Relaxed surfaces of SrLa15Ni8O32 (P1)

Miller indices refer to the conventional cell with roughly a = 11.0 Å, b = 11.1 Å, c = 6.8 Å, alpha = 90.0°, beta = 113.8°, gamma = 90.0°. A slab's termination, or an adsorbate's site, needn't be the most stable one. Unless it was free, the lattice is the bulk crystal's, which may come from another functional.

A (001) slab (30 La, 16 Ni, 64 O and 2 Sr atoms, net moment 6 μB), relaxed in r2SCAN+U with the first 32 atoms held:
112
Lattice="10.9029 0 0 -0.0002 11.111 0 0 0 26.374" pbc="T T F"
La 5.455 0.066 10.531
Sr 10.899 0.068 10.538
La 2.705 2.692 10.513
La 8.197 2.69 10.512
La 5.456 5.603 10.521
La 10.898 5.564 10.546
La 2.722 8.273 10.525
La 8.181 8.28 10.533
O 2.787 0.266 11.04
O 8.112 0.252 11.031
O 5.46 2.543 11.021
O 10.893 2.668 11.019
O 2.709 5.807 11.031
O 8.191 5.802 11.009
O 10.889 8.031 11.015
O 5.466 8.061 11.024
O 2.714 3.032 12.849
O 8.188 3.031 12.831
O 5.466 5.316 12.847
O 8.193 8.569 12.843
O 10.888 5.321 12.878
O 2.712 8.582 12.856
O 0.012 10.823 12.942
O 5.441 10.835 12.857
La 10.902 2.831 13.347
La 8.183 5.471 13.343
La 0.01 8.414 13.332
La 5.437 8.398 13.345
La 5.45 2.832 13.35
La 2.717 5.49 13.361
La 2.701 11.051 13.353
La 8.198 11.06 13.376
O 0.134 3.143 6.578
O 5.568 3.153 6.6
O 2.827 5.25 6.613
O 8.305 5.205 6.6
O 0.137 8.664 6.591
O 5.554 8.689 6.607
O 2.829 10.72 6.61
O 8.296 10.751 6.609
La 2.497 2.923 7.022
La 7.952 2.908 7.018
La 5.23 5.428 7.018
La 10.678 5.404 6.996
La 2.512 8.433 6.98
La 7.955 8.497 7.01
La 5.209 10.971 7.034
La 10.72 10.979 7.063
O 1.16 1.222 8.533
O 9.303 1.563 8.545
O 6.588 1.19 8.561
O 3.852 1.567 8.559
O 1.094 6.793 8.587
O 6.591 6.75 8.567
O 3.834 7.142 8.584
O 9.346 7.155 8.561
Ni 8.14 5.567 8.749
Ni 10.85 8.311 8.748
Ni 8.135 11.107 8.748
Ni 5.404 2.769 8.751
Ni 10.856 2.765 8.768
Ni 2.67 5.581 8.757
Ni 5.401 8.321 8.758
Ni 2.66 11.108 8.758
O 1.478 4.036 8.911
O 6.941 4.011 8.926
O 4.192 4.335 8.918
O 9.655 4.331 8.896
O 1.443 9.506 8.894
O 6.93 9.567 8.926
O 9.651 9.79 8.885
O 4.185 9.875 8.947
O 6.893 1.246 14.896
O 4.187 1.528 14.909
O 9.652 1.514 14.944
O 4.236 7.109 14.913
O 9.629 7.135 14.922
O 1.477 1.212 14.951
O 1.484 6.753 14.963
O 6.968 6.812 14.95
Ni 2.676 2.788 15.107
Ni 8.128 2.775 15.118
Ni 5.417 5.554 15.099
Ni 10.845 5.55 15.109
O 6.602 4.01 15.203
O 3.862 4.368 15.238
O 9.316 4.358 15.194
Ni 2.68 8.313 15.198
Ni 8.124 8.307 15.179
Ni 5.405 11.094 15.16
Ni 10.858 11.066 15.175
O 1.114 3.975 15.268
O 6.595 9.459 15.316
O 9.286 9.812 15.31
O 3.849 9.904 15.299
O 1.103 9.476 15.378
La 5.27 2.669 16.84
La 2.595 0.215 16.858
Sr 7.945 0.159 16.885
La 10.64 2.634 16.861
La 7.989 5.502 16.884
La 2.469 5.567 16.87
La 5.253 8.081 16.876
La 10.654 8.16 16.884
O 2.866 2.538 17.243
O 0.07 5.836 17.247
O 5.601 5.792 17.24
O 0.16 0.405 17.293
O 5.36 0.429 17.251
O 8.279 2.734 17.259
O 2.92 7.82 17.296
O 8.303 7.839 17.275

A (001) slab (30 La, 16 Ni, 64 O and 2 Sr atoms, net moment 6 μB), relaxed in r2SCAN+U with the first 40 atoms held:
112
Lattice="10.9029 0 0 -0.0002 11.111 0 0 0 26.374" pbc="T T F"
O 0.134 3.143 6.578
O 5.568 3.153 6.6
O 2.827 5.25 6.613
O 8.305 5.205 6.6
O 0.137 8.664 6.591
O 5.554 8.689 6.607
O 2.829 10.72 6.61
O 8.296 10.751 6.609
La 2.497 2.923 7.022
La 7.952 2.908 7.018
La 5.23 5.428 7.018
La 10.678 5.404 6.996
La 2.512 8.433 6.98
La 7.955 8.497 7.01
La 5.209 10.971 7.034
La 10.72 10.979 7.063
O 1.16 1.222 8.533
O 9.303 1.563 8.545
O 6.588 1.19 8.561
O 3.852 1.567 8.559
O 1.094 6.793 8.587
O 6.591 6.75 8.567
O 3.834 7.142 8.584
O 9.346 7.155 8.561
Ni 8.14 5.567 8.749
Ni 10.85 8.311 8.748
Ni 8.135 11.107 8.748
Ni 5.404 2.769 8.751
Ni 10.856 2.765 8.768
Ni 2.67 5.581 8.757
Ni 5.401 8.321 8.758
Ni 2.66 11.108 8.758
O 1.478 4.036 8.911
O 6.941 4.011 8.926
O 4.192 4.335 8.918
O 9.655 4.331 8.896
O 1.443 9.506 8.894
O 6.93 9.567 8.926
O 9.651 9.79 8.885
O 4.185 9.875 8.947
La 5.485 0.059 10.535
La 2.731 2.677 10.512
La 8.244 2.671 10.511
La 0.024 5.575 10.545
La 5.499 5.616 10.511
La 2.763 8.289 10.525
La 8.235 8.306 10.544
Sr 0.037 0.046 10.556
O 2.724 0.265 10.989
O 8.045 0.253 11.001
O 5.354 2.498 10.974
O 10.813 2.622 10.98
O 8.119 5.848 10.968
O 2.635 5.85 10.973
O 10.787 8.024 10.996
O 5.358 8.056 10.983
O 2.604 3.044 12.849
O 8.111 3.007 12.841
O 5.414 5.313 12.847
O 10.815 5.292 12.88
O 2.588 8.616 12.875
O 8.043 8.627 12.877
O 5.339 10.805 12.886
O 10.77 10.799 13.002
La 0.024 2.811 13.34
La 5.503 2.8 13.331
La 2.757 5.516 13.328
La 8.195 5.485 13.329
La 5.524 8.414 13.343
La 0.067 8.433 13.366
La 2.791 11.034 13.354
La 8.259 11.056 13.407
O 1.514 1.154 14.929
O 6.911 1.206 14.9
O 4.211 1.57 14.904
O 4.261 7.157 14.883
O 9.642 7.172 14.915
O 9.678 1.553 14.984
O 1.504 6.708 14.952
O 6.988 6.782 14.966
Ni 2.657 2.79 15.066
Ni 8.112 2.773 15.112
Ni 10.826 5.542 15.082
Ni 5.399 5.555 15.068
O 6.566 3.993 15.18
O 3.824 4.392 15.2
O 9.272 4.378 15.186
Ni 2.663 8.303 15.238
Ni 8.107 8.309 15.238
Ni 5.387 11.101 15.22
Ni 10.848 11.068 15.234
O 1.066 3.94 15.266
O 6.547 9.433 15.408
O 9.237 9.84 15.406
O 3.796 9.936 15.371
O 1.048 9.432 15.451
La 5.244 2.741 16.846
Sr 7.897 0.193 16.935
La 2.577 0.272 16.886
La 10.61 2.693 16.887
La 2.437 5.485 16.872
La 7.961 5.455 16.894
La 5.211 8.028 16.899
La 10.632 8.107 16.923
O 2.834 2.63 17.233
O 5.551 5.72 17.229
O 0.035 5.762 17.244
O 0.183 0.478 17.324
O 5.335 0.504 17.28
O 8.226 2.789 17.27
O 2.9 7.744 17.304
O 8.301 7.786 17.305

A (001) slab with H added as an adsorbate (1 H, 30 La, 16 Ni, 64 O and 2 Sr atoms, net moment 7 μB), relaxed in r2SCAN+U with the first 40 atoms held:
113
Lattice="10.9029 0 0 -0.0002 11.111 0 0 0 26.374" pbc="T T F"
O 0.134 3.143 6.578
O 5.568 3.153 6.6
O 2.827 5.25 6.613
O 8.305 5.205 6.6
O 0.137 8.664 6.591
O 5.554 8.689 6.607
O 2.829 10.72 6.61
O 8.296 10.751 6.609
La 2.497 2.923 7.022
La 7.952 2.908 7.018
La 5.23 5.428 7.018
La 10.678 5.404 6.996
La 2.512 8.433 6.98
La 7.955 8.497 7.01
La 5.209 10.971 7.034
La 10.72 10.979 7.063
O 1.16 1.222 8.533
O 9.303 1.563 8.545
O 6.588 1.19 8.561
O 3.852 1.567 8.559
O 1.094 6.793 8.587
O 6.591 6.75 8.567
O 3.834 7.142 8.584
O 9.346 7.155 8.561
Ni 8.14 5.567 8.749
Ni 10.85 8.311 8.748
Ni 8.135 11.107 8.748
Ni 5.404 2.769 8.751
Ni 10.856 2.765 8.768
Ni 2.67 5.581 8.757
Ni 5.401 8.321 8.758
Ni 2.66 11.108 8.758
O 1.478 4.036 8.911
O 6.941 4.011 8.926
O 4.192 4.335 8.918
O 9.655 4.331 8.896
O 1.443 9.506 8.894
O 6.93 9.567 8.926
O 9.651 9.79 8.885
O 4.185 9.875 8.947
La 5.476 0.063 10.531
La 2.743 2.674 10.514
La 8.248 2.659 10.505
La 0.039 5.578 10.54
La 5.499 5.624 10.512
La 2.771 8.286 10.525
La 8.235 8.317 10.549
Sr 0.051 0.044 10.551
O 8.035 0.244 10.99
O 2.748 0.262 10.986
O 5.313 2.504 10.975
O 10.801 2.605 10.974
O 2.644 5.849 10.986
O 8.141 5.858 10.971
O 10.807 8.042 11.001
O 5.385 8.068 10.991
O 8.141 2.919 12.836
O 5.513 5.306 12.823
O 2.622 2.983 12.884
O 0.107 5.287 12.86
O 2.824 8.638 12.868
O 8.334 8.702 12.889
O 5.499 10.856 12.897
O 0.182 10.919 13.015
La 0.025 2.718 13.327
La 5.428 2.821 13.333
La 8.171 5.453 13.322
La 2.649 5.505 13.36
La 5.352 8.415 13.374
La 10.807 8.456 13.359
La 2.703 11.016 13.366
La 8.039 11.107 13.414
O 3.902 1.207 14.938
O 9.334 6.72 14.927
O 1.139 7.204 14.908
O 6.643 7.181 14.893
O 9.409 1.175 14.992
O 6.628 1.6 15.017
O 9.767 3.968 15.009
Ni 0.023 5.554 15.023
Ni 5.493 5.568 15.002
O 3.885 6.735 14.969
Ni 2.747 2.827 15.129
Ni 8.216 2.772 15.071
O 4.334 3.984 15.118
O 7.03 4.356 15.132
Ni 0.07 11.086 15.082
Ni 8.253 8.359 15.201
O 1.142 1.66 15.281
O 1.61 4.433 15.324
Ni 2.741 8.338 15.311
O 7.071 9.94 15.344
Ni 5.461 11.109 15.258
O 4.383 9.444 15.402
O 9.917 9.448 15.506
O 1.718 10.054 15.469
La 8.207 5.546 16.843
Sr 8.275 0.229 16.913
La 2.87 0.41 16.938
La 5.587 2.764 16.852
La 10.817 3.027 16.866
La 3.072 5.487 16.908
La 0.158 7.943 16.912
La 5.719 8.173 16.868
O 8.33 2.884 17.239
O 10.64 5.57 17.245
O 5.485 5.739 17.214
O 5.299 0.502 17.327
O 3.085 2.774 17.292
O 8.012 7.862 17.311
O 2.478 7.71 17.353
O 0.141 0.665 17.88
H 0.074 0.6 18.84

A (001) slab with H added as an adsorbate (1 H, 30 La, 16 Ni, 64 O and 2 Sr atoms, net moment 5 μB), relaxed in r2SCAN+U with the first 40 atoms held:
113
Lattice="10.9029 0 0 -0.0002 11.111 0 0 0 26.374" pbc="T T F"
O 0.16 0.405 6.581
O 5.36 0.429 6.623
O 2.866 2.538 6.631
O 8.279 2.734 6.615
O 0.07 5.836 6.627
O 5.601 5.792 6.634
O 2.92 7.82 6.578
O 8.303 7.839 6.599
La 2.595 0.215 7.016
Sr 7.945 0.159 6.989
La 10.64 2.634 7.013
La 5.27 2.669 7.034
La 7.989 5.502 6.99
La 2.469 5.567 7.004
La 5.253 8.081 6.998
La 10.654 8.16 6.99
O 1.103 9.476 8.496
O 1.114 3.975 8.606
O 3.862 4.368 8.636
O 6.595 9.459 8.558
O 9.286 9.812 8.564
O 3.849 9.904 8.575
O 6.602 4.01 8.672
O 9.316 4.358 8.68
Ni 2.68 8.313 8.676
Ni 8.124 8.307 8.695
Ni 5.405 11.094 8.714
Ni 10.858 11.066 8.699
Ni 2.676 2.788 8.767
Ni 8.128 2.775 8.756
Ni 5.417 5.554 8.775
Ni 10.845 5.55 8.766
O 1.477 1.212 8.923
O 9.652 1.514 8.93
O 1.484 6.753 8.911
O 6.968 6.812 8.924
O 6.893 1.246 8.978
O 4.187 1.528 8.965
O 4.236 7.109 8.961
O 9.629 7.135 8.952
La 0.026 2.84 10.516
La 5.483 2.836 10.515
La 2.763 5.529 10.539
La 8.218 5.508 10.547
La 0.077 8.408 10.504
La 2.739 11.006 10.516
La 8.235 11.026 10.47
La 5.486 8.376 10.557
O 10.829 10.792 10.882
O 2.625 3.08 11.008
O 8.108 3.054 11.032
O 10.815 5.307 10.988
O 5.401 5.35 11.031
O 2.617 8.578 11.027
O 8.051 8.582 11.018
O 5.362 10.775 10.985
O 5.371 2.509 12.845
O 10.811 8.013 12.825
O 2.706 0.188 12.882
O 8.132 0.167 12.858
O 10.845 2.646 12.873
O 2.556 5.868 12.932
O 8.1 5.919 12.946
O 5.25 8.047 12.955
Sr 0.007 0.02 13.304
La 2.713 2.706 13.333
La 8.211 2.659 13.335
La 0.063 5.574 13.344
La 8.377 8.318 13.348
La 5.44 11.109 13.314
La 5.566 5.66 13.377
La 2.699 8.269 13.422
O 6.983 3.976 14.947
O 4.253 4.41 14.904
O 6.962 9.48 14.905
Ni 10.853 2.743 15.023
Ni 5.407 2.777 14.981
O 1.52 3.942 15.014
O 9.687 4.366 14.972
O 4.212 9.921 15.002
Ni 2.663 0.002 15.061
O 6.599 1.197 15.105
Ni 8.137 11.079 15.052
O 1.131 1.175 15.246
O 3.852 1.596 15.173
O 9.298 1.554 15.23
Ni 5.355 8.313 15.16
O 1.5 9.404 15.234
O 9.747 9.841 15.151
Ni 2.637 5.564 15.252
Ni 8.128 5.584 15.266
Ni 10.837 8.269 15.315
O 0.93 6.645 15.455
O 6.477 6.695 15.523
O 3.723 7.206 15.469
O 9.226 7.261 15.545
La 10.662 0.102 16.817
La 5.312 0.193 16.848
La 7.98 2.78 16.839
La 2.482 2.664 16.875
La 5.181 5.216 16.897
La 10.698 5.206 16.914
La 7.785 8.601 16.89
La 2.852 8.746 17.018
O 5.542 2.841 17.229
O 8.121 10.977 17.239
O 2.958 0.021 17.304
O 0.024 2.806 17.277
O 2.877 4.95 17.335
O 8.335 5.003 17.346
O 5.421 8.911 17.329
O 0.432 9.072 18.054
H 0.264 8.973 18.996

A (001) slab with H added as an adsorbate (1 H, 30 La, 16 Ni, 64 O and 2 Sr atoms, net moment 7 μB), relaxed in r2SCAN+U with the first 40 atoms held:
113
Lattice="10.9029 0 0 -0.0002 11.111 0 0 0 26.374" pbc="T T F"
O 0.134 3.143 6.578
O 5.568 3.153 6.6
O 2.827 5.25 6.613
O 8.305 5.205 6.6
O 0.137 8.664 6.591
O 5.554 8.689 6.607
O 2.829 10.72 6.61
O 8.296 10.751 6.609
La 2.497 2.923 7.022
La 7.952 2.908 7.018
La 5.23 5.428 7.018
La 10.678 5.404 6.996
La 2.512 8.433 6.98
La 7.955 8.497 7.01
La 5.209 10.971 7.034
La 10.72 10.979 7.063
O 1.16 1.222 8.533
O 9.303 1.563 8.545
O 6.588 1.19 8.561
O 3.852 1.567 8.559
O 1.094 6.793 8.587
O 6.591 6.75 8.567
O 3.834 7.142 8.584
O 9.346 7.155 8.561
Ni 8.14 5.567 8.749
Ni 10.85 8.311 8.748
Ni 8.135 11.107 8.748
Ni 5.404 2.769 8.751
Ni 10.856 2.765 8.768
Ni 2.67 5.581 8.757
Ni 5.401 8.321 8.758
Ni 2.66 11.108 8.758
O 1.478 4.036 8.911
O 6.941 4.011 8.926
O 4.192 4.335 8.918
O 9.655 4.331 8.896
O 1.443 9.506 8.894
O 6.93 9.567 8.926
O 9.651 9.79 8.885
O 4.185 9.875 8.947
La 5.498 0.055 10.538
La 2.74 2.659 10.497
La 8.244 2.666 10.505
La 0.025 5.591 10.531
La 5.513 5.622 10.52
La 2.797 8.305 10.533
La 8.223 8.301 10.547
Sr 0.027 0.038 10.554
O 2.716 0.241 10.988
O 8.063 0.247 10.981
O 5.367 2.491 10.959
O 10.82 2.618 10.979
O 2.632 5.871 10.968
O 8.112 5.856 10.965
O 10.768 8.036 10.992
O 5.386 8.063 11.001
O 2.786 3.019 12.822
O 8.221 2.969 12.856
O 5.552 5.297 12.857
O 10.891 5.346 12.861
O 2.832 8.596 12.908
O 8.239 8.573 12.942
O 5.571 10.845 12.876
O 0.071 10.757 13.005
La 5.383 2.781 13.325
La 10.867 2.822 13.331
La 2.69 5.528 13.312
La 8.15 5.466 13.339
La 8.1 0.026 13.422
La 10.79 8.409 13.357
La 5.433 8.454 13.413
La 2.596 11.019 13.361
O 3.894 1.133 14.899
O 1.217 1.549 14.926
O 1.183 7.169 14.904
O 9.432 1.224 14.981
O 6.619 1.641 14.998
Ni 2.756 2.77 15.006
O 3.905 6.683 14.962
O 9.265 6.694 15.048
Ni 8.219 2.789 15.103
O 1.576 4.358 15.089
Ni 5.486 5.519 15.06
Ni 0.024 5.571 15.055
O 6.579 7.221 15.115
Ni 2.802 8.313 15.139
Ni 8.207 8.378 15.075
O 4.341 3.911 15.181
O 9.777 3.978 15.174
O 7.08 4.41 15.216
Ni 0.05 11.053 15.235
Ni 5.498 0.003 15.303
O 7.169 10.027 15.315
O 4.428 9.428 15.402
O 1.699 9.927 15.449
O 9.88 9.359 15.529
La 0.118 2.67 16.83
Sr 8.407 0.196 16.942
La 2.862 0.349 16.898
La 5.719 2.823 16.893
La 2.851 5.321 16.852
La 8.471 5.387 16.886
La 0.409 8.107 16.901
La 5.315 7.907 16.956
O 2.575 2.729 17.216
O 10.895 5.73 17.239
O 0.123 0.472 17.339
O 5.209 0.602 17.345
O 8.183 2.885 17.291
O 5.202 5.548 17.281
O 2.757 7.748 17.301
O 7.798 7.687 17.865
H 7.965 7.841 18.801

A (001) slab with H added as an adsorbate (1 H, 30 La, 16 Ni, 64 O and 2 Sr atoms, net moment 5 μB), relaxed in r2SCAN+U with the first 40 atoms held:
113
Lattice="10.9029 0 0 -0.0002 11.111 0 0 0 26.374" pbc="T T F"
O 0.134 3.143 6.578
O 5.568 3.153 6.6
O 2.827 5.25 6.613
O 8.305 5.205 6.6
O 0.137 8.664 6.591
O 5.554 8.689 6.607
O 2.829 10.72 6.61
O 8.296 10.751 6.609
La 2.497 2.923 7.022
La 7.952 2.908 7.018
La 5.23 5.428 7.018
La 10.678 5.404 6.996
La 2.512 8.433 6.98
La 7.955 8.497 7.01
La 5.209 10.971 7.034
La 10.72 10.979 7.063
O 1.16 1.222 8.533
O 9.303 1.563 8.545
O 6.588 1.19 8.561
O 3.852 1.567 8.559
O 1.094 6.793 8.587
O 6.591 6.75 8.567
O 3.834 7.142 8.584
O 9.346 7.155 8.561
Ni 8.14 5.567 8.749
Ni 10.85 8.311 8.748
Ni 8.135 11.107 8.748
Ni 5.404 2.769 8.751
Ni 10.856 2.765 8.768
Ni 2.67 5.581 8.757
Ni 5.401 8.321 8.758
Ni 2.66 11.108 8.758
O 1.478 4.036 8.911
O 6.941 4.011 8.926
O 4.192 4.335 8.918
O 9.655 4.331 8.896
O 1.443 9.506 8.894
O 6.93 9.567 8.926
O 9.651 9.79 8.885
O 4.185 9.875 8.947
La 5.516 0.05 10.54
La 2.739 2.657 10.498
La 8.245 2.689 10.515
La 0.024 5.596 10.535
La 5.518 5.621 10.527
La 2.795 8.304 10.544
La 8.205 8.278 10.506
Sr 0.015 0.031 10.558
O 2.703 0.231 11.001
O 8.066 0.288 10.981
O 5.369 2.485 10.966
O 10.822 2.627 10.996
O 8.102 5.818 10.974
O 2.63 5.864 10.983
O 10.82 8.021 10.988
O 5.384 8.055 11.003
O 2.779 3.021 12.81
O 8.266 8.64 12.765
O 8.202 3.009 12.873
O 5.576 5.303 12.871
O 10.814 5.397 12.879
O 2.875 8.603 12.923
O 5.626 10.844 12.891
O 0.034 10.715 13.024
La 5.415 2.755 13.32
La 10.861 2.85 13.337
La 2.716 5.537 13.316
La 10.701 8.365 13.349
La 8.145 5.496 13.361
La 5.488 8.467 13.426
La 2.568 10.999 13.356
La 8.144 11.067 13.401
O 3.915 1.123 14.871
O 1.226 1.516 14.907
O 1.201 7.155 14.881
O 9.445 1.243 14.965
O 6.646 1.602 15.021
Ni 2.757 2.754 14.955
O 1.541 4.326 15.037
O 3.95 6.705 14.951
Ni 8.213 2.795 15.082
O 4.326 3.919 15.129
Ni 5.498 5.52 15.06
Ni 0.012 5.587 15.069
O 9.254 6.779 15.139
O 6.661 7.248 15.112
Ni 2.816 8.316 15.1
O 9.747 4.016 15.178
O 7.071 4.408 15.25
Ni 0.026 11.041 15.249
Ni 8.215 8.349 15.338
O 7.201 9.936 15.35
Ni 5.519 11.09 15.308
O 4.432 9.434 15.427
O 1.663 9.895 15.479
O 9.801 9.345 15.584
La 0.119 2.667 16.803
La 2.819 5.283 16.826
La 2.882 0.344 16.87
Sr 8.363 0.279 16.94
La 5.688 2.837 16.877
La 8.456 5.357 16.949
La 0.453 8.085 16.901
La 5.286 7.85 16.991
O 2.593 2.727 17.181
O 0.052 5.711 17.226
O 0.093 0.491 17.322
O 5.214 0.61 17.329
O 8.173 2.881 17.302
O 5.162 5.493 17.253
O 2.761 7.706 17.302
H 8.082 8.09 17.58
O 7.577 7.436 18.09

A (001) slab with H added as an adsorbate (1 H, 30 La, 16 Ni, 64 O and 2 Sr atoms, net moment 7 μB), relaxed in r2SCAN+U with the first 40 atoms held:
113
Lattice="10.9029 0 0 -0.0002 11.111 0 0 0 26.374" pbc="T T F"
O 0.134 3.143 6.578
O 5.568 3.153 6.6
O 2.827 5.25 6.613
O 8.305 5.205 6.6
O 0.137 8.664 6.591
O 5.554 8.689 6.607
O 2.829 10.72 6.61
O 8.296 10.751 6.609
La 2.497 2.923 7.022
La 7.952 2.908 7.018
La 5.23 5.428 7.018
La 10.678 5.404 6.996
La 2.512 8.433 6.98
La 7.955 8.497 7.01
La 5.209 10.971 7.034
La 10.72 10.979 7.063
O 1.16 1.222 8.533
O 9.303 1.563 8.545
O 6.588 1.19 8.561
O 3.852 1.567 8.559
O 1.094 6.793 8.587
O 6.591 6.75 8.567
O 3.834 7.142 8.584
O 9.346 7.155 8.561
Ni 8.14 5.567 8.749
Ni 10.85 8.311 8.748
Ni 8.135 11.107 8.748
Ni 5.404 2.769 8.751
Ni 10.856 2.765 8.768
Ni 2.67 5.581 8.757
Ni 5.401 8.321 8.758
Ni 2.66 11.108 8.758
O 1.478 4.036 8.911
O 6.941 4.011 8.926
O 4.192 4.335 8.918
O 9.655 4.331 8.896
O 1.443 9.506 8.894
O 6.93 9.567 8.926
O 9.651 9.79 8.885
O 4.185 9.875 8.947
Sr 0.024 0.09 10.527
La 5.473 0.087 10.527
La 2.754 2.703 10.515
La 8.25 2.706 10.53
La 5.518 5.589 10.526
La 2.766 8.262 10.513
La 8.212 8.265 10.53
La 0.038 5.543 10.556
O 2.739 0.298 10.985
O 8.048 0.292 10.992
O 5.335 2.535 10.973
O 10.804 2.668 10.997
O 2.627 5.819 10.97
O 8.109 5.808 10.979
O 5.369 8.013 10.968
O 10.78 7.988 10.99
O 2.594 3.099 12.876
O 8.018 3.061 12.873
O 10.843 5.234 12.928
O 5.358 5.318 12.912
O 2.697 8.536 12.855
O 8.044 8.55 12.854
O 5.361 10.857 12.863
O 10.884 10.902 12.921
La 2.775 5.502 13.337
La 0 8.43 13.331
La 5.47 8.394 13.329
La 2.709 11.048 13.339
La 0.125 2.821 13.371
La 5.512 2.788 13.365
La 8.247 5.473 13.382
La 8.231 11.092 13.376
O 4.238 1.604 14.942
O 9.679 1.614 14.912
O 1.535 6.7 14.942
O 9.711 7.148 14.906
O 1.539 1.217 14.997
O 6.931 1.17 14.951
Ni 5.383 5.514 15.042
O 4.345 7.202 15.049
Ni 10.868 0.003 15.057
O 7.039 6.607 15.084
Ni 2.686 8.313 15.082
Ni 8.119 8.314 15.079
O 9.331 9.875 15.122
Ni 5.391 11.072 15.051
Ni 8.065 2.774 15.221
Ni 10.829 5.529 15.171
O 6.512 9.433 15.233
O 1.142 9.519 15.167
O 3.799 9.933 15.216
Ni 2.689 2.823 15.331
O 6.388 3.855 15.372
O 9.193 4.411 15.363
O 3.697 4.548 15.401
O 1.012 3.897 15.558
La 10.727 8.473 16.841
La 2.536 0.101 16.871
La 5.399 2.367 16.918
La 10.5 2.473 16.921
La 2.339 5.749 16.904
La 8.234 5.876 16.943
La 5.128 8.525 16.891
Sr 7.984 10.958 16.889
O 0.075 0.126 17.258
O 8.21 2.388 17.308
O 10.841 6.075 17.291
O 2.736 8.12 17.261
O 8.405 8.209 17.257
O 5.337 11.103 17.26
O 3.025 2.299 17.367
O 5.726 6.187 17.834
H 5.589 6.096 18.784

A (001) slab with H added as an adsorbate (1 H, 30 La, 16 Ni, 64 O and 2 Sr atoms, net moment 7 μB), relaxed in r2SCAN+U with the first 40 atoms held:
113
Lattice="10.9029 0 0 -0.0002 11.111 0 0 0 26.374" pbc="T T F"
O 0.134 3.143 6.578
O 5.568 3.153 6.6
O 2.827 5.25 6.613
O 8.305 5.205 6.6
O 0.137 8.664 6.591
O 5.554 8.689 6.607
O 2.829 10.72 6.61
O 8.296 10.751 6.609
La 2.497 2.923 7.022
La 7.952 2.908 7.018
La 5.23 5.428 7.018
La 10.678 5.404 6.996
La 2.512 8.433 6.98
La 7.955 8.497 7.01
La 5.209 10.971 7.034
La 10.72 10.979 7.063
O 1.16 1.222 8.533
O 9.303 1.563 8.545
O 6.588 1.19 8.561
O 3.852 1.567 8.559
O 1.094 6.793 8.587
O 6.591 6.75 8.567
O 3.834 7.142 8.584
O 9.346 7.155 8.561
Ni 8.14 5.567 8.749
Ni 10.85 8.311 8.748
Ni 8.135 11.107 8.748
Ni 5.404 2.769 8.751
Ni 10.856 2.765 8.768
Ni 2.67 5.581 8.757
Ni 5.401 8.321 8.758
Ni 2.66 11.108 8.758
O 1.478 4.036 8.911
O 6.941 4.011 8.926
O 4.192 4.335 8.918
O 9.655 4.331 8.896
O 1.443 9.506 8.894
O 6.93 9.567 8.926
O 9.651 9.79 8.885
O 4.185 9.875 8.947
Sr 0.022 0.082 10.536
La 5.478 0.089 10.523
La 2.75 2.708 10.519
La 8.251 2.699 10.525
La 5.506 5.587 10.525
La 2.742 8.255 10.517
La 8.232 8.274 10.531
La 0.047 5.544 10.555
O 2.723 0.301 10.968
O 8.051 0.287 11.007
O 5.347 2.54 10.982
O 10.795 2.667 10.987
O 2.619 5.814 10.979
O 8.115 5.815 10.969
O 5.371 8.02 10.974
O 10.798 7.982 10.982
O 5.374 10.866 12.837
O 2.547 3.065 12.873
O 8.065 3.087 12.874
O 5.336 5.27 12.888
O 2.593 8.544 12.855
O 8.176 8.546 12.861
O 10.851 10.868 12.949
O 10.833 5.29 12.958
La 8.263 5.474 13.347
La 0.004 8.422 13.346
La 5.464 8.382 13.322
La 2.728 11.078 13.314
La 0.089 2.782 13.371
La 5.548 2.836 13.366
La 2.775 5.481 13.374
La 8.209 11.07 13.406
O 6.924 1.241 14.949
O 4.229 1.626 14.883
O 6.998 6.682 14.899
O 4.262 7.174 14.944
Ni 5.388 0 15.021
O 1.539 1.134 15.005
O 9.684 1.601 14.955
Ni 10.858 5.497 15.093
Ni 5.364 5.553 15.148
O 1.598 6.618 15.091
O 9.81 7.194 15.072
Ni 2.673 8.329 15.075
Ni 8.132 8.309 15.078
O 6.556 9.501 15.121
O 3.816 9.933 15.12
Ni 10.859 11.075 15.089
Ni 2.63 2.773 15.287
Ni 8.107 2.809 15.281
O 1.088 9.446 15.278
O 9.28 9.906 15.251
O 6.461 3.926 15.439
O 3.727 4.435 15.378
O 9.171 4.511 15.41
O 0.93 3.816 15.459
Sr 7.922 0.02 16.902
La 5.23 2.429 16.886
La 10.613 2.431 16.94
La 7.78 5.72 16.893
La 2.819 5.929 16.943
La 5.322 8.499 16.858
La 10.542 8.541 16.902
La 2.561 11.043 16.873
O 5.334 0.063 17.216
O 0.063 0.035 17.302
O 2.931 2.214 17.332
O 5.409 6.069 17.282
O 8.128 8.094 17.261
O 2.991 8.282 17.274
O 8.319 2.468 17.35
O 0.306 6.199 17.811
H 0.145 6.025 18.743
